Relaxed structures: R-3m Ti8C5(01-12) on Cmcm DyCl3(001)

3 cells of Ti8C5(01-12) on 5 of DyCl3(001), with [2-1-10] along [1-10]; the film is strained by +1.7% and −1.8% in the plane and −0.1% along its normal. The learned potential PET-MAD placed the film on the substrate, for up to three pairs of terminations. DFT then relaxed up to 6 Å on each side of the interface, with the rest of the substrate held and the rest of the film rigid, and the same atoms of each slab alone.

The interface (45 C, 75 Cl, 25 Dy and 72 Ti atoms), relaxed in r2SCAN+rVV10:
217
Lattice="-1.8885 5.8993 0 -16.9961 -5.8993 0 0 0 46.08" pbc="T T F"
Cl -15.11 -2.031 6.505
Cl -11.333 -2.031 6.505
Cl -7.556 -2.031 6.505
Cl -5.668 3.868 6.505
Cl -1.891 3.868 6.505
Cl -15.109 -4.896 8.044
Cl -13.221 1.003 8.044
Cl -9.444 1.003 8.044
Cl -5.667 1.003 8.044
Cl -1.89 1.003 8.044
Dy -17 -2.992 8.179
Dy -13.223 -2.992 8.179
Dy -9.446 -2.992 8.179
Dy -7.557 2.907 8.179
Dy -3.78 2.907 8.179
Cl -15.11 -1.721 9.721
Cl -11.333 -1.721 9.721
Cl -7.556 -1.72 9.721
Cl -5.667 4.179 9.721
Cl -1.89 4.179 9.721
Cl -16.995 -4.163 10.837
Cl -13.218 -4.163 10.837
Cl -11.329 1.736 10.837
Cl -7.552 1.736 10.837
Cl -3.776 1.736 10.837
Dy -15.108 -2.869 12.404
Dy -11.331 -2.869 12.404
Cl -16.996 -1.013 12.404
Cl -13.219 -1.013 12.404
Cl -9.442 -1.013 12.404
Cl -5.665 -1.013 12.404
Dy -9.442 3.03 12.404
Dy -5.665 3.03 12.404
Dy -1.889 3.03 12.404
Cl -3.777 4.886 12.404
Cl -16.996 -4.157 13.957
Cl -13.219 -4.157 13.957
Cl -11.331 1.742 13.957
Cl -7.554 1.742 13.957
Cl -3.777 1.742 13.957
Cl -15.108 -1.742 15.084
Cl -11.331 -1.742 15.084
Cl -7.554 -1.742 15.084
Cl -5.665 4.157 15.084
Cl -1.889 4.157 15.084
Cl -15.108 -4.886 16.636
Dy -16.996 -3.03 16.636
Dy -13.219 -3.03 16.636
Dy -9.442 -3.03 16.636
Cl -13.219 1.013 16.636
Cl -9.442 1.013 16.636
Cl -5.665 1.013 16.636
Cl -1.889 1.013 16.636
Dy -7.554 2.869 16.636
Dy -3.777 2.869 16.636
Cl -15.108 -1.742 18.188
Cl -11.331 -1.742 18.188
Cl -7.554 -1.742 18.188
Cl -5.665 4.157 18.188
Cl -1.889 4.157 18.188
Cl -16.996 -4.157 19.315
Cl -13.219 -4.157 19.315
Cl -11.331 1.742 19.315
Cl -7.554 1.742 19.315
Cl -3.777 1.742 19.315
Dy -15.108 -2.869 20.867
Dy -11.331 -2.869 20.867
Cl -16.996 -1.013 20.867
Cl -13.219 -1.013 20.867
Cl -9.442 -1.013 20.867
Cl -5.665 -1.013 20.867
Dy -9.442 3.03 20.867
Dy -5.665 3.03 20.867
Dy -1.889 3.03 20.867
Cl -3.777 4.886 20.867
Cl -17.069 -4.082 22.402
Cl -11.207 1.812 22.413
Cl -13.199 -4.143 22.509
Cl -3.714 1.933 22.625
Cl -7.64 1.956 22.618
Cl -5.689 4.41 23.325
Cl -11.162 -1.684 23.406
Cl -15.203 -1.63 23.489
Cl -1.749 4.489 23.813
Cl -7.726 -1.212 23.997
Dy -13.149 -2.574 24.795
Dy -7.585 3.44 25.088
Dy -3.816 3.531 25.074
Cl -5.657 1.639 25.494
Cl -14.705 -4.532 25.776
Cl -9.56 1.937 25.97
Dy -9.519 -1.916 26.147
Cl -11.286 -3.915 26.196
Dy -17.171 -1.178 26.215
Cl -3.823 -0.962 26.241
Cl -11.737 -0.634 26.187
Cl -14.587 -1.159 26.471
Cl -0.837 -0.282 26.736
Cl -1.907 2.558 26.743
Cl -7.043 -0.87 27.238
C -9.83 -1.856 28.546
Ti -13.996 -4.805 28.601
C -16.753 -0.853 28.568
C -15.737 -3.791 28.735
Ti -2.52 -0.851 28.665
Ti -11.655 -0.78 28.73
C -10.818 1.115 28.743
Ti -9.888 2.934 28.711
Ti -14.853 -1.884 28.807
C -4.254 0.234 28.831
Ti -6.076 1.253 28.826
Ti -12.648 2.136 28.806
C -5.221 3.155 28.774
Ti -16.647 -5.688 28.947
Ti -17.548 -2.791 28.919
Ti -5.159 -1.693 28.901
Ti -8.981 0.104 28.885
Ti -3.401 2.125 28.922
Ti -9.965 -1.81 30.8
Ti -16.621 -0.863 30.82
C -10.892 -3.779 30.863
Ti -15.678 -3.728 30.895
Ti -12.776 -2.72 30.899
C -14.709 -1.797 30.875
C -11.845 -0.846 30.864
Ti -13.716 0.129 30.906
C -9.014 0.142 30.925
Ti -4.343 0.224 30.944
Ti -10.923 1.041 30.867
C -6.194 1.174 30.945
Ti -5.285 3.067 30.928
C -16.579 -5.716 30.971
C -17.534 -2.768 30.981
C -5.232 -1.773 30.951
Ti -7.096 -0.737 31.022
Ti -1.461 1.222 31.014
Ti -8.056 2.12 30.973
C -3.379 2.152 30.959
Ti -2.402 4.096 30.998
Ti -17.601 -2.807 33.044
C -12.826 -2.791 33.037
Ti -14.644 -1.749 33.038
Ti -11.928 -0.879 32.976
C -13.761 0.159 33.04
Ti -6.272 1.129 33.04
Ti -12.89 2.077 33.038
Ti -16.665 -5.77 33.089
Ti -13.714 -4.714 33.112
Ti -8.063 -2.741 33.12
Ti -5.337 -1.848 33.086
C -7.163 -0.809 33.085
Ti -2.397 -0.766 33.135
Ti -8.992 0.215 33.066
C -1.496 1.164 33.094
C -8.119 2.135 33.081
Ti -3.322 2.192 33.091
C -2.445 4.109 33.09
C -16.631 -5.729 35.23
C -13.796 -4.746 35.22
C -10.965 -3.763 35.23
Ti -12.878 -2.851 35.16
C -8.13 -2.78 35.22
C -14.737 -1.795 35.227
C -5.3 -1.797 35.23
Ti -7.213 -0.885 35.16
C -2.465 -0.814 35.22
Ti -13.828 0.185 35.165
C -9.071 0.172 35.227
Ti -1.548 1.082 35.16
C -3.406 2.138 35.227
Ti -8.163 2.152 35.165
Ti -2.497 4.118 35.165
Ti -15.657 -3.79 35.279
Ti -9.992 -1.824 35.279
Ti -16.603 -0.739 35.285
Ti -4.326 0.143 35.279
Ti -10.938 1.227 35.285
Ti -5.272 3.194 35.285
Ti -13.868 -4.783 37.337
Ti -8.203 -2.817 37.337
Ti -14.802 -1.834 37.346
Ti -2.538 -0.851 37.337
Ti -9.136 0.132 37.346
Ti -3.471 2.099 37.346
Ti -16.595 -5.687 37.359
C -15.702 -3.759 37.371
Ti -10.93 -3.72 37.359
Ti -17.539 -2.739 37.371
C -10.037 -1.793 37.371
Ti -5.264 -1.754 37.359
C -16.645 -0.811 37.372
Ti -11.873 -0.773 37.371
C -4.372 0.174 37.371
C -10.98 1.155 37.372
Ti -6.208 1.194 37.371
C -5.314 3.122 37.372
Ti -15.756 -3.718 39.426
Ti -12.839 -2.673 39.444
Ti -10.09 -1.752 39.426
Ti -16.684 -0.896 39.423
Ti -7.174 -0.707 39.444
Ti -13.77 0.14 39.44
Ti -4.425 0.215 39.426
Ti -11.019 1.071 39.423
Ti -1.509 1.26 39.444
Ti -8.105 2.107 39.44
Ti -5.353 3.037 39.423
Ti -2.439 4.073 39.44
C -17.602 -2.769 39.522
C -11.937 -0.803 39.522
C -6.272 1.163 39.522
C -16.679 -5.726 39.578
C -11.014 -3.76 39.578
C -14.74 -1.778 39.583
C -5.348 -1.793 39.578
C -9.075 0.188 39.583
C -3.409 2.154 39.583

The strained slab of R-3m Ti8C5(01-12) alone (45 C and 72 Ti atoms), relaxed in r2SCAN+rVV10:
117
Lattice="-1.8885 5.8993 0 -16.9961 -5.8993 0 0 0 24" pbc="T T F"
C -15.575 -3.747 6.571
C -9.909 -1.781 6.571
C -16.531 -0.773 6.564
C -4.244 0.186 6.571
C -10.866 1.194 6.564
C -5.2 3.16 6.563
Ti -13.806 -4.787 6.692
Ti -8.14 -2.821 6.692
Ti -17.387 -2.697 6.717
Ti -2.475 -0.854 6.692
Ti -11.722 -0.731 6.717
Ti -6.057 1.236 6.717
Ti -16.464 -5.651 6.761
Ti -10.798 -3.684 6.761
Ti -14.714 -1.82 6.753
Ti -5.133 -1.718 6.761
Ti -9.048 0.147 6.753
Ti -3.383 2.113 6.753
C -16.538 -5.697 8.789
Ti -15.628 -3.707 8.767
C -10.873 -3.731 8.789
C -17.49 -2.751 8.794
Ti -12.736 -2.668 8.824
C -14.665 -1.769 8.784
C -5.207 -1.765 8.789
Ti -9.963 -1.741 8.767
Ti -16.571 -0.854 8.766
C -11.824 -0.785 8.794
Ti -7.07 -0.702 8.824
Ti -13.673 0.17 8.823
C -9 0.197 8.784
Ti -4.298 0.226 8.767
Ti -10.906 1.113 8.766
C -6.159 1.182 8.794
Ti -1.405 1.264 8.824
Ti -8.008 2.137 8.823
C -3.334 2.163 8.784
Ti -5.24 3.079 8.766
Ti -2.343 4.103 8.823
Ti -16.637 -5.75 10.931
Ti -10.972 -3.784 10.931
Ti -17.562 -2.795 10.883
C -12.794 -2.752 10.93
Ti -5.306 -1.817 10.931
Ti -14.611 -1.72 10.926
Ti -11.897 -0.828 10.883
C -7.129 -0.785 10.93
C -13.739 0.196 10.933
Ti -8.946 0.247 10.926
Ti -6.231 1.138 10.883
C -1.464 1.181 10.93
C -8.073 2.162 10.933
Ti -3.281 2.213 10.926
C -2.408 4.129 10.933
Ti -13.69 -4.679 10.976
Ti -8.025 -2.713 10.976
Ti -2.359 -0.746 10.976
Ti -12.844 -2.823 13.018
Ti -7.179 -0.857 13.018
Ti -13.794 0.213 13.023
Ti -1.514 1.109 13.018
Ti -8.129 2.179 13.023
Ti -2.464 4.146 13.023
C -16.597 -5.702 13.088
C -13.762 -4.719 13.078
Ti -15.623 -3.762 13.136
C -10.932 -3.735 13.088
C -8.096 -2.752 13.078
C -14.703 -1.767 13.085
Ti -9.958 -1.796 13.136
C -5.266 -1.769 13.088
C -2.431 -0.786 13.078
Ti -16.569 -0.711 13.143
C -9.037 0.199 13.085
Ti -4.292 0.171 13.136
Ti -10.904 1.255 13.143
C -3.372 2.166 13.085
Ti -5.239 3.221 13.143
Ti -16.561 -5.659 15.217
Ti -13.835 -4.756 15.195
C -15.669 -3.732 15.229
Ti -10.896 -3.692 15.217
Ti -8.169 -2.789 15.195
Ti -17.505 -2.711 15.229
Ti -14.768 -1.807 15.204
C -10.003 -1.765 15.229
Ti -5.23 -1.726 15.217
C -16.611 -0.783 15.23
Ti -2.504 -0.823 15.195
Ti -11.839 -0.745 15.229
Ti -9.103 0.16 15.204
C -4.338 0.201 15.229
C -10.946 1.183 15.23
Ti -6.174 1.222 15.229
Ti -3.437 2.126 15.204
C -5.28 3.149 15.23
Ti -15.722 -3.69 17.284
Ti -12.806 -2.645 17.301
Ti -10.056 -1.724 17.284
Ti -16.65 -0.868 17.282
Ti -7.14 -0.679 17.301
Ti -13.736 0.168 17.298
Ti -4.391 0.242 17.284
Ti -10.985 1.098 17.282
Ti -1.475 1.288 17.301
Ti -8.071 2.134 17.298
Ti -5.319 3.065 17.282
Ti -2.405 4.101 17.298
C -16.645 -5.699 17.436
C -10.98 -3.732 17.436
C -17.569 -2.742 17.38
C -14.706 -1.751 17.441
C -5.315 -1.766 17.436
C -11.903 -0.775 17.38
C -9.041 0.216 17.441
C -6.238 1.191 17.38
C -3.375 2.182 17.441

The interface (45 C, 75 Cl, 25 Dy and 72 Ti atoms), relaxed in r2SCAN+rVV10:
217
Lattice="-1.8885 5.8993 0 -16.9961 -5.8993 0 0 0 48" pbc="T T F"
Cl -15.11 -2.031 7.211
Cl -11.333 -2.031 7.211
Cl -7.556 -2.031 7.211
Cl -5.668 3.868 7.211
Cl -1.891 3.868 7.211
Cl -15.109 -4.896 8.75
Cl -13.221 1.003 8.75
Cl -9.444 1.003 8.75
Cl -5.667 1.003 8.75
Cl -1.89 1.003 8.75
Dy -17 -2.992 8.885
Dy -13.223 -2.992 8.885
Dy -9.446 -2.992 8.885
Dy -7.557 2.907 8.885
Dy -3.78 2.907 8.885
Cl -15.11 -1.721 10.428
Cl -11.333 -1.721 10.428
Cl -7.556 -1.72 10.428
Cl -5.667 4.179 10.428
Cl -1.89 4.179 10.428
Cl -16.995 -4.163 11.543
Cl -13.218 -4.163 11.543
Cl -11.329 1.736 11.543
Cl -7.552 1.736 11.543
Cl -3.776 1.736 11.543
Dy -15.108 -2.869 13.111
Dy -11.331 -2.869 13.111
Cl -16.996 -1.013 13.111
Cl -13.219 -1.013 13.111
Cl -9.442 -1.013 13.111
Cl -5.665 -1.013 13.111
Dy -9.442 3.03 13.111
Dy -5.665 3.03 13.111
Dy -1.889 3.03 13.111
Cl -3.777 4.886 13.111
Cl -16.996 -4.157 14.663
Cl -13.219 -4.157 14.663
Cl -11.331 1.742 14.663
Cl -7.554 1.742 14.663
Cl -3.777 1.742 14.663
Cl -15.108 -1.742 15.79
Cl -11.331 -1.742 15.79
Cl -7.554 -1.742 15.79
Cl -5.665 4.157 15.79
Cl -1.889 4.157 15.79
Cl -15.108 -4.886 17.342
Dy -16.996 -3.03 17.342
Dy -13.219 -3.03 17.342
Dy -9.442 -3.03 17.342
Cl -13.219 1.013 17.342
Cl -9.442 1.013 17.342
Cl -5.665 1.013 17.342
Cl -1.889 1.013 17.342
Dy -7.554 2.869 17.342
Dy -3.777 2.869 17.342
Cl -15.108 -1.742 18.895
Cl -11.331 -1.742 18.895
Cl -7.554 -1.742 18.895
Cl -5.665 4.157 18.895
Cl -1.889 4.157 18.895
Cl -16.996 -4.157 20.022
Cl -13.219 -4.157 20.022
Cl -11.331 1.742 20.022
Cl -7.554 1.742 20.022
Cl -3.777 1.742 20.022
Dy -15.108 -2.869 21.574
Dy -11.331 -2.869 21.574
Cl -16.996 -1.013 21.574
Cl -13.219 -1.013 21.574
Cl -9.442 -1.013 21.574
Cl -5.665 -1.013 21.574
Dy -9.442 3.03 21.574
Dy -5.665 3.03 21.574
Dy -1.889 3.03 21.574
Cl -3.777 4.886 21.574
Cl -16.991 -4.193 23.123
Cl -13.198 -4.193 23.133
Cl -3.798 1.726 23.157
Cl -11.261 1.804 23.237
Cl -7.63 1.848 23.258
Cl -1.856 4.199 24.105
Cl -15.088 -1.694 24.174
Cl -11.35 -1.716 24.191
Cl -5.656 4.233 24.236
Cl -7.599 -1.534 24.683
Dy -16.969 -2.986 25.658
Dy -13.267 -3.03 25.707
Dy -3.672 2.977 25.69
Cl -15.116 -4.92 25.871
Dy -9.584 -2.939 25.851
Dy -7.447 3.076 25.94
Cl -13.23 1.034 26.043
Cl -1.853 1.077 26.002
Cl -5.627 1.142 26.102
Cl -9.458 1.3 26.336
Cl -1.76 4.218 27.183
Cl -15.14 -1.988 27.314
Cl -11.535 -1.727 27.275
Cl -5.303 4.207 27.343
Cl -6.939 -1.8 28.116
C -15.866 -4.786 29.898
Ti -15.016 -2.783 29.892
C -10.134 -2.84 29.905
C -14.021 -0.861 29.947
C -8.348 1.065 29.902
Ti -4.634 3.917 29.913
C -16.843 -1.862 29.987
Ti -12.061 -1.776 30.023
Ti -9.32 -0.83 30.042
C -4.479 -0.817 30.05
Ti -15.928 0.024 30.03
C -11.151 0.1 29.959
Ti -10.246 1.94 30
C -5.522 2.061 29.988
C -2.73 3.025 29.963
Ti -1.686 4.978 30.041
Ti -6.408 0.182 30.054
Ti -13.005 1.041 30.064
Ti -3.68 1.132 30.084
Ti -0.768 2.151 30.092
Ti -7.385 3.009 30.081
Ti -15.949 -4.849 32.121
Ti -13.008 -3.776 32.146
Ti -10.277 -2.891 32.117
Ti -16.901 -1.892 32.121
C -12.117 -1.868 32.103
Ti -13.946 -0.841 32.127
Ti -11.218 0.055 32.105
C -6.472 0.108 32.133
C -13.063 1.087 32.117
Ti -8.307 1.127 32.147
Ti -5.595 2.034 32.134
C -0.794 2.077 32.132
C -7.422 3.047 32.137
Ti -2.635 3.118 32.145
C -1.74 5.03 32.114
Ti -7.355 -1.814 32.204
Ti -4.641 -0.931 32.159
Ti -1.675 0.146 32.159
Ti -12.174 -1.938 34.207
Ti -6.52 0.034 34.229
Ti -13.124 1.113 34.212
Ti -0.846 1.999 34.219
Ti -7.465 3.076 34.235
Ti -1.791 5.053 34.219
C -15.926 -4.808 34.271
C -13.094 -3.831 34.272
Ti -14.949 -2.877 34.338
C -10.263 -2.849 34.27
C -7.433 -1.861 34.293
C -14.038 -0.881 34.27
Ti -9.295 -0.911 34.343
C -4.601 -0.879 34.289
C -1.764 0.108 34.281
Ti -15.902 0.179 34.334
C -8.385 1.083 34.276
Ti -3.621 1.056 34.336
Ti -10.242 2.141 34.344
C -2.711 3.056 34.278
Ti -4.572 4.114 34.342
Ti -15.894 -4.77 36.431
Ti -13.18 -3.871 36.389
C -15.011 -2.849 36.428
Ti -10.229 -2.804 36.431
Ti -7.514 -1.905 36.389
Ti -14.127 -0.929 36.431
C -9.346 -0.883 36.428
Ti -4.563 -0.837 36.431
C -15.956 0.101 36.428
Ti -1.849 0.062 36.389
Ti -8.461 1.037 36.431
C -3.68 1.083 36.428
C -10.29 2.068 36.428
Ti -2.796 3.004 36.431
C -4.625 4.034 36.428
Ti -16.843 -1.828 36.484
Ti -11.178 0.139 36.484
Ti -5.512 2.105 36.484
Ti -15.052 -2.821 38.523
Ti -9.387 -0.855 38.523
Ti -15.993 0.029 38.518
Ti -3.722 1.112 38.523
Ti -10.328 1.996 38.518
Ti -4.662 3.962 38.518
C -15.982 -4.819 38.575
C -10.317 -2.853 38.575
C -16.913 -1.863 38.587
Ti -12.164 -1.794 38.579
C -14.065 -0.873 38.572
C -4.651 -0.886 38.575
C -11.247 0.103 38.587
Ti -6.498 0.173 38.579
Ti -13.106 1.062 38.569
C -8.4 1.094 38.572
C -5.582 2.07 38.587
Ti -0.833 2.139 38.579
Ti -7.441 3.028 38.569
C -2.734 3.06 38.572
Ti -1.776 4.995 38.569
Ti -16.034 -4.858 40.59
Ti -13.052 -3.76 40.638
Ti -10.369 -2.892 40.59
Ti -7.387 -1.793 40.638
Ti -4.703 -0.925 40.59
Ti -14.021 -0.825 40.595
Ti -1.721 0.173 40.638
Ti -8.355 1.142 40.595
Ti -2.69 3.108 40.595
Ti -16.997 -1.909 40.659
Ti -11.332 0.057 40.659
Ti -5.667 2.024 40.659
C -12.196 -1.857 40.805
C -6.531 0.109 40.805
C -13.151 1.096 40.795
C -0.866 2.076 40.805
C -7.486 3.062 40.795
C -1.82 5.029 40.795

The strained slab of R-3m Ti8C5(01-12) alone (45 C and 72 Ti atoms), relaxed in r2SCAN+rVV10:
117
Lattice="-1.8885 5.8993 0 -16.9961 -5.8993 0 0 0 24" pbc="T T F"
C -14.011 -0.878 6.548
C -8.346 1.089 6.548
C -2.68 3.055 6.548
C -15.832 -4.785 6.569
C -10.166 -2.819 6.57
C -16.818 -1.857 6.601
C -4.501 -0.852 6.57
C -11.153 0.109 6.601
C -5.487 2.076 6.601
Ti -14.984 -2.79 6.68
Ti -12.066 -1.766 6.709
Ti -9.318 -0.823 6.679
Ti -15.912 0.008 6.683
Ti -6.401 0.2 6.709
Ti -13 1.059 6.714
Ti -3.653 1.143 6.68
Ti -10.246 1.974 6.682
Ti -0.735 2.167 6.709
Ti -7.334 3.026 6.714
Ti -4.581 3.941 6.683
Ti -1.669 4.992 6.714
Ti -15.936 -4.843 8.771
Ti -12.99 -3.769 8.801
Ti -10.27 -2.877 8.771
Ti -16.882 -1.892 8.764
C -12.109 -1.85 8.765
Ti -7.324 -1.802 8.801
Ti -4.605 -0.91 8.771
Ti -13.941 -0.818 8.781
Ti -11.217 0.075 8.764
C -6.444 0.117 8.765
Ti -1.659 0.164 8.801
C -13.052 1.101 8.766
Ti -8.275 1.148 8.781
Ti -5.551 2.041 8.764
C -0.778 2.083 8.765
C -7.387 3.068 8.766
Ti -2.61 3.115 8.781
C -1.721 5.034 8.766
C -15.911 -4.8 10.919
C -13.076 -3.816 10.918
C -10.245 -2.834 10.919
Ti -12.158 -1.923 10.859
C -7.411 -1.849 10.918
C -14.023 -0.868 10.91
C -4.58 -0.867 10.919
Ti -6.493 0.043 10.859
C -1.746 0.117 10.918
Ti -13.106 1.128 10.862
C -8.358 1.099 10.91
Ti -0.827 2.01 10.859
Ti -7.44 3.095 10.862
C -2.693 3.065 10.911
Ti -1.775 5.061 10.862
Ti -14.932 -2.867 10.975
Ti -9.267 -0.901 10.975
Ti -15.884 0.193 10.975
Ti -3.602 1.066 10.975
Ti -10.218 2.159 10.975
Ti -4.553 4.126 10.975
Ti -13.154 -3.856 13.024
Ti -7.489 -1.889 13.024
Ti -1.823 0.077 13.024
Ti -15.868 -4.755 13.067
C -14.985 -2.834 13.064
Ti -10.203 -2.788 13.067
Ti -16.817 -1.812 13.12
Ti -14.101 -0.914 13.067
C -9.32 -0.868 13.064
Ti -4.538 -0.822 13.067
C -15.93 0.116 13.064
Ti -11.152 0.154 13.12
Ti -8.436 1.053 13.067
C -3.655 1.099 13.064
C -10.264 2.083 13.064
Ti -5.487 2.12 13.12
Ti -2.77 3.019 13.067
C -4.599 4.049 13.064
C -15.956 -4.804 15.211
Ti -15.027 -2.806 15.159
C -10.291 -2.837 15.211
C -16.887 -1.848 15.223
Ti -12.138 -1.778 15.215
C -14.039 -0.857 15.208
C -4.625 -0.871 15.211
Ti -9.361 -0.839 15.159
Ti -15.967 0.045 15.154
C -11.221 0.118 15.223
Ti -6.473 0.188 15.215
Ti -13.081 1.077 15.205
C -8.374 1.109 15.208
Ti -3.696 1.127 15.159
Ti -10.302 2.011 15.154
C -5.556 2.085 15.223
Ti -0.807 2.155 15.215
Ti -7.415 3.044 15.205
C -2.708 3.075 15.208
Ti -4.636 3.977 15.154
Ti -1.75 5.01 15.205
Ti -16.008 -4.843 17.227
Ti -10.343 -2.876 17.227
Ti -4.678 -0.91 17.227
Ti -13.995 -0.809 17.231
Ti -8.33 1.157 17.231
Ti -2.664 3.123 17.231
Ti -13.026 -3.744 17.274
Ti -16.971 -1.894 17.295
Ti -7.361 -1.778 17.274
Ti -11.306 0.073 17.295
Ti -1.696 0.189 17.274
Ti -5.641 2.039 17.295
C -12.17 -1.842 17.441
C -6.505 0.125 17.441
C -13.126 1.111 17.431
C -0.84 2.091 17.441
C -7.46 3.077 17.431
C -1.795 5.044 17.431
